Relaxed structures from a DFT study of CCHCHCCHCC adsorbed on Rh(211)

They can include metastable forms and reference structures, such as a clean host or a free molecule. Learned potentials proposed many of the starting structures, and made any amorphous part.

A slab (C7H3Rh72), relaxed in rev-vdW-DF2 with the first 36 atoms held:
82
Lattice="10.4379 0 0 -2.0876 10.227 0 0 0 25" pbc="T T F"
Rh 9.394 0.852 6
Rh 7.307 2.557 6
Rh 5.219 4.261 6
Rh 3.131 5.966 6
Rh 1.044 7.67 6
Rh -1.044 9.375 6
Rh 3.479 0 6.778
Rh 1.392 1.704 6.778
Rh -0.696 3.409 6.778
Rh 7.654 5.114 6.778
Rh 5.567 6.818 6.778
Rh 3.479 8.523 6.778
Rh 5.915 0.852 7.556
Rh 3.827 2.557 7.556
Rh 1.74 4.261 7.556
Rh -0.348 5.966 7.556
Rh 8.002 7.67 7.556
Rh 5.915 9.375 7.556
Rh 0 0 8.334
Rh 8.35 1.704 8.334
Rh 6.263 3.409 8.334
Rh 4.175 5.114 8.334
Rh 2.088 6.818 8.334
Rh 0 8.523 8.334
Rh 2.436 0.852 9.112
Rh 0.348 2.557 9.112
Rh 8.698 4.261 9.112
Rh 6.611 5.966 9.112
Rh 4.523 7.67 9.112
Rh 2.436 9.375 9.112
Rh 6.959 0 9.89
Rh 4.871 1.704 9.89
Rh 2.783 3.409 9.89
Rh 0.696 5.114 9.89
Rh -1.392 6.818 9.89
Rh 6.959 8.523 9.89
Rh 9.395 0.826 10.645
Rh 7.306 2.547 10.649
Rh 5.218 4.261 10.638
Rh 3.131 5.955 10.64
Rh 1.052 7.659 10.626
Rh -1.059 9.367 10.635
Rh 3.471 0.002 11.397
Rh 9.739 3.401 11.399
Rh 7.643 5.089 11.43
Rh 5.547 6.8 11.428
Rh 3.448 8.509 11.42
Rh 1.357 1.671 11.458
Rh 5.892 0.847 12.185
Rh 3.831 2.563 12.17
Rh 1.735 4.261 12.172
Rh -0.353 5.957 12.189
Rh 8.002 7.658 12.181
Rh 5.896 9.365 12.181
Rh 8.35 1.694 12.95
Rh -0.016 8.483 12.914
Rh 6.235 3.417 13.012
Rh 4.172 5.109 13.027
Rh 2.099 6.787 13.012
Rh -2.061 10.222 13.157
Rh 6.606 5.942 13.724
Rh 4.461 7.678 13.726
Rh 2.443 0.874 13.816
Rh 0.362 2.596 13.83
Rh 8.648 4.313 13.833
Rh 2.442 9.337 13.821
Rh 4.874 1.746 14.433
Rh 2.767 3.39 14.425
Rh 0.725 5.15 14.432
Rh 6.839 8.389 14.445
Rh 6.94 0.075 14.523
Rh -1.324 6.89 14.53
C 0.613 9.294 14.625
C 8.947 2.573 14.725
C 8.429 1.346 15.133
C 8.121 9.813 15.148
C -0.146 8.541 15.604
C 9.05 0.193 15.755
C -1.517 8.849 15.888
H 0.417 7.979 16.358
H 8.844 0.019 16.82
H 8.555 8.572 16.885

A slab (C7H3Rh72), relaxed in rev-vdW-DF2 with the first 36 atoms held:
82
Lattice="10.4379 0 0 -2.0876 10.227 0 0 0 25" pbc="T T F"
Rh 9.394 0.852 6
Rh 7.307 2.557 6
Rh 5.219 4.261 6
Rh 3.131 5.966 6
Rh 1.044 7.67 6
Rh -1.044 9.375 6
Rh 3.479 0 6.778
Rh 1.392 1.704 6.778
Rh -0.696 3.409 6.778
Rh 7.654 5.114 6.778
Rh 5.567 6.818 6.778
Rh 3.479 8.523 6.778
Rh 5.915 0.852 7.556
Rh 3.827 2.557 7.556
Rh 1.74 4.261 7.556
Rh -0.348 5.966 7.556
Rh 8.002 7.67 7.556
Rh 5.915 9.375 7.556
Rh 0 0 8.334
Rh 8.35 1.704 8.334
Rh 6.263 3.409 8.334
Rh 4.175 5.114 8.334
Rh 2.088 6.818 8.334
Rh 0 8.523 8.334
Rh 2.436 0.852 9.112
Rh 0.348 2.557 9.112
Rh 8.698 4.261 9.112
Rh 6.611 5.966 9.112
Rh 4.523 7.67 9.112
Rh 2.436 9.375 9.112
Rh 6.959 0 9.89
Rh 4.871 1.704 9.89
Rh 2.783 3.409 9.89
Rh 0.696 5.114 9.89
Rh -1.392 6.818 9.89
Rh 6.959 8.523 9.89
Rh 9.378 0.848 10.62
Rh 7.295 2.547 10.642
Rh 5.221 4.261 10.636
Rh 3.131 5.964 10.629
Rh 1.031 7.663 10.654
Rh -1.038 9.351 10.658
Rh 1.381 1.697 11.389
Rh 9.719 3.376 11.415
Rh 7.634 5.089 11.399
Rh 5.543 6.798 11.405
Rh 3.442 8.503 11.434
Rh 1.376 10.205 11.429
Rh 5.886 9.357 12.145
Rh 5.888 0.816 12.214
Rh 3.838 2.558 12.172
Rh 1.737 4.251 12.165
Rh -0.363 5.961 12.158
Rh 7.996 7.643 12.185
Rh 8.318 10.207 12.921
Rh 6.26 3.403 13.015
Rh 4.166 5.124 13.016
Rh 2.085 6.833 13.021
Rh 8.337 1.71 13.063
Rh -0.052 8.567 13.251
Rh 8.67 4.254 13.707
Rh 6.581 5.919 13.688
Rh 4.544 7.654 13.723
Rh 2.473 0.98 13.787
Rh 0.297 2.546 13.792
Rh 2.472 9.361 13.991
Rh 4.897 1.739 14.431
Rh 2.778 3.463 14.418
Rh 0.664 5.088 14.423
Rh 6.94 8.472 14.436
Rh 9.006 6.726 14.471
Rh 4.92 10.213 14.479
C 9.044 0.358 14.631
C 0.796 7.116 14.602
C -0.081 0.819 14.848
C -0.046 9.643 15.045
C 1.157 0.433 15.525
C 1.589 7.914 15.532
C 1.163 9.245 15.765
H 2.342 7.435 16.165
H 1.378 0.905 16.492
H 1.501 9.812 16.64

A slab (C7H3Rh72), relaxed in rev-vdW-DF2 with the first 36 atoms held:
82
Lattice="10.4379 0 0 -2.0876 10.227 0 0 0 25" pbc="T T F"
Rh 9.394 0.852 6
Rh 7.307 2.557 6
Rh 5.219 4.261 6
Rh 3.131 5.966 6
Rh 1.044 7.67 6
Rh -1.044 9.375 6
Rh 3.479 0 6.778
Rh 1.392 1.704 6.778
Rh -0.696 3.409 6.778
Rh 7.654 5.114 6.778
Rh 5.567 6.818 6.778
Rh 3.479 8.523 6.778
Rh 5.915 0.852 7.556
Rh 3.827 2.557 7.556
Rh 1.74 4.261 7.556
Rh -0.348 5.966 7.556
Rh 8.002 7.67 7.556
Rh 5.915 9.375 7.556
Rh 0 0 8.334
Rh 8.35 1.704 8.334
Rh 6.263 3.409 8.334
Rh 4.175 5.114 8.334
Rh 2.088 6.818 8.334
Rh 0 8.523 8.334
Rh 2.436 0.852 9.112
Rh 0.348 2.557 9.112
Rh 8.698 4.261 9.112
Rh 6.611 5.966 9.112
Rh 4.523 7.67 9.112
Rh 2.436 9.375 9.112
Rh 6.959 0 9.89
Rh 4.871 1.704 9.89
Rh 2.783 3.409 9.89
Rh 0.696 5.114 9.89
Rh -1.392 6.818 9.89
Rh 6.959 8.523 9.89
Rh 9.391 0.843 10.644
Rh 3.12 5.956 10.641
Rh 1.036 7.659 10.641
Rh -1.045 9.367 10.645
Rh 7.301 2.545 10.657
Rh 5.213 4.247 10.655
Rh 1.373 1.679 11.403
Rh 9.734 3.388 11.407
Rh 7.638 5.098 11.42
Rh 5.55 6.796 11.414
Rh 3.462 8.491 11.415
Rh 1.378 10.21 11.39
Rh 5.913 0.849 12.178
Rh 3.82 2.552 12.18
Rh 1.712 4.25 12.164
Rh -0.354 5.975 12.173
Rh 7.999 7.661 12.171
Rh 5.912 9.367 12.174
Rh 8.359 1.686 13.043
Rh 6.26 3.393 13.025
Rh 4.199 5.099 13.037
Rh 0.026 8.517 13.008
Rh -2.083 10.208 13.032
Rh 2.064 6.816 13.07
Rh 2.425 0.823 13.69
Rh 0.348 2.508 13.699
Rh 8.651 4.199 13.725
Rh 2.426 9.391 13.709
Rh 6.631 5.955 13.808
Rh 4.497 7.659 13.819
Rh 4.822 1.667 14.417
Rh 6.934 8.519 14.426
Rh 4.827 10.195 14.416
Rh 2.739 3.387 14.453
Rh 9.02 6.916 14.467
Rh 0.669 5.082 14.575
C 2.681 5.527 14.616
C 3.962 5.981 14.97
C 9.258 5.169 15.35
C 6.24 5.602 15.739
C 4.882 5.689 16.027
C 8.546 5.023 16.584
C 7.186 5.227 16.743
H 4.492 5.506 17.041
H 9.128 4.724 17.463
H 6.78 5.066 17.751

A slab (C7H3Rh72), relaxed in rev-vdW-DF2 with the first 36 atoms held:
82
Lattice="10.4379 0 0 -2.0876 10.227 0 0 0 25" pbc="T T F"
Rh 9.394 0.852 6
Rh 7.307 2.557 6
Rh 5.219 4.261 6
Rh 3.131 5.966 6
Rh 1.044 7.67 6
Rh -1.044 9.375 6
Rh 3.479 0 6.778
Rh 1.392 1.704 6.778
Rh -0.696 3.409 6.778
Rh 7.654 5.114 6.778
Rh 5.567 6.818 6.778
Rh 3.479 8.523 6.778
Rh 5.915 0.852 7.556
Rh 3.827 2.557 7.556
Rh 1.74 4.261 7.556
Rh -0.348 5.966 7.556
Rh 8.002 7.67 7.556
Rh 5.915 9.375 7.556
Rh 0 0 8.334
Rh 8.35 1.704 8.334
Rh 6.263 3.409 8.334
Rh 4.175 5.114 8.334
Rh 2.088 6.818 8.334
Rh 0 8.523 8.334
Rh 2.436 0.852 9.112
Rh 0.348 2.557 9.112
Rh 8.698 4.261 9.112
Rh 6.611 5.966 9.112
Rh 4.523 7.67 9.112
Rh 2.436 9.375 9.112
Rh 6.959 0 9.89
Rh 4.871 1.704 9.89
Rh 2.783 3.409 9.89
Rh 0.696 5.114 9.89
Rh -1.392 6.818 9.89
Rh 6.959 8.523 9.89
Rh 9.38 0.832 10.648
Rh 7.31 2.537 10.637
Rh 5.197 4.26 10.627
Rh 3.111 5.955 10.649
Rh -1.044 9.355 10.633
Rh 1.03 7.666 10.655
Rh 1.38 1.689 11.398
Rh 9.704 3.378 11.43
Rh 7.646 5.108 11.401
Rh 5.557 6.783 11.435
Rh 3.457 8.492 11.415
Rh 1.369 10.2 11.416
Rh 5.916 0.841 12.183
Rh 3.837 2.554 12.182
Rh 1.728 4.272 12.176
Rh -0.359 5.985 12.186
Rh 7.987 7.645 12.165
Rh 5.897 9.359 12.166
Rh 6.248 3.367 12.905
Rh 0.035 0.061 12.978
Rh 4.139 5.122 13
Rh 2.056 6.83 13.019
Rh 8.409 1.673 13.142
Rh -0.01 8.586 13.165
Rh 2.517 0.92 13.739
Rh 0.402 2.616 13.734
Rh 4.482 7.63 13.709
Rh 2.425 9.384 13.72
Rh 8.719 4.23 13.799
Rh 6.562 5.853 13.859
Rh 2.79 3.43 14.42
Rh 0.67 5.112 14.426
Rh 4.949 1.764 14.491
Rh -1.391 6.815 14.499
Rh 6.836 8.374 14.48
Rh 4.794 10.112 14.475
C 6.947 3.996 14.65
C -1.388 8.821 14.697
C 8.223 9.908 14.962
C 8.33 1.224 15.136
C 6.49 3 15.616
C 9.217 0.207 15.712
C 7.234 1.781 15.9
H 5.862 3.369 16.438
H 9.152 0.001 16.789
H 7.072 1.37 16.905

A slab (C7H3Rh72), relaxed in rev-vdW-DF2 with the first 36 atoms held:
82
Lattice="10.4379 0 0 -2.0876 10.227 0 0 0 25" pbc="T T F"
Rh 9.394 0.852 6
Rh 7.307 2.557 6
Rh 5.219 4.261 6
Rh 3.131 5.966 6
Rh 1.044 7.67 6
Rh -1.044 9.375 6
Rh 3.479 0 6.778
Rh 1.392 1.704 6.778
Rh -0.696 3.409 6.778
Rh 7.654 5.114 6.778
Rh 5.567 6.818 6.778
Rh 3.479 8.523 6.778
Rh 5.915 0.852 7.556
Rh 3.827 2.557 7.556
Rh 1.74 4.261 7.556
Rh -0.348 5.966 7.556
Rh 8.002 7.67 7.556
Rh 5.915 9.375 7.556
Rh 0 0 8.334
Rh 8.35 1.704 8.334
Rh 6.263 3.409 8.334
Rh 4.175 5.114 8.334
Rh 2.088 6.818 8.334
Rh 0 8.523 8.334
Rh 2.436 0.852 9.112
Rh 0.348 2.557 9.112
Rh 8.698 4.261 9.112
Rh 6.611 5.966 9.112
Rh 4.523 7.67 9.112
Rh 2.436 9.375 9.112
Rh 6.959 0 9.89
Rh 4.871 1.704 9.89
Rh 2.783 3.409 9.89
Rh 0.696 5.114 9.89
Rh -1.392 6.818 9.89
Rh 6.959 8.523 9.89
Rh 9.368 0.846 10.62
Rh 7.293 2.548 10.648
Rh 5.218 4.256 10.645
Rh 3.125 5.95 10.634
Rh 1.033 7.664 10.647
Rh -1.039 9.349 10.653
Rh 1.375 1.682 11.386
Rh 9.714 3.377 11.409
Rh 7.631 5.093 11.402
Rh 5.54 6.8 11.411
Rh 3.448 8.508 11.43
Rh 1.374 10.203 11.439
Rh 5.89 0.826 12.21
Rh 3.827 2.544 12.18
Rh 1.741 4.258 12.163
Rh -0.358 5.965 12.158
Rh 8.003 7.639 12.176
Rh 5.897 9.365 12.153
Rh 8.345 10.225 12.921
Rh 6.263 3.4 13.022
Rh 4.182 5.125 13.022
Rh 2.098 6.831 12.998
Rh 8.374 1.737 13.129
Rh -0.024 8.539 13.244
Rh 0.361 2.617 13.693
Rh 8.684 4.27 13.709
Rh 6.596 5.952 13.704
Rh 4.539 7.664 13.721
Rh 2.398 0.951 13.824
Rh 2.468 9.353 13.976
Rh 4.872 1.73 14.432
Rh 2.778 3.448 14.415
Rh 0.68 5.117 14.424
Rh 6.988 8.473 14.436
Rh 6.954 0.005 14.49
Rh 9.018 6.727 14.473
C 0.857 7.123 14.605
C 8.872 0.508 14.699
C 8.038 10.222 14.973
C -0.023 9.582 15.055
C 1.654 7.925 15.529
C 0.984 0.137 15.569
C 1.203 9.248 15.77
H 2.416 7.449 16.154
H 1.096 0.665 16.526
H 1.522 9.822 16.646
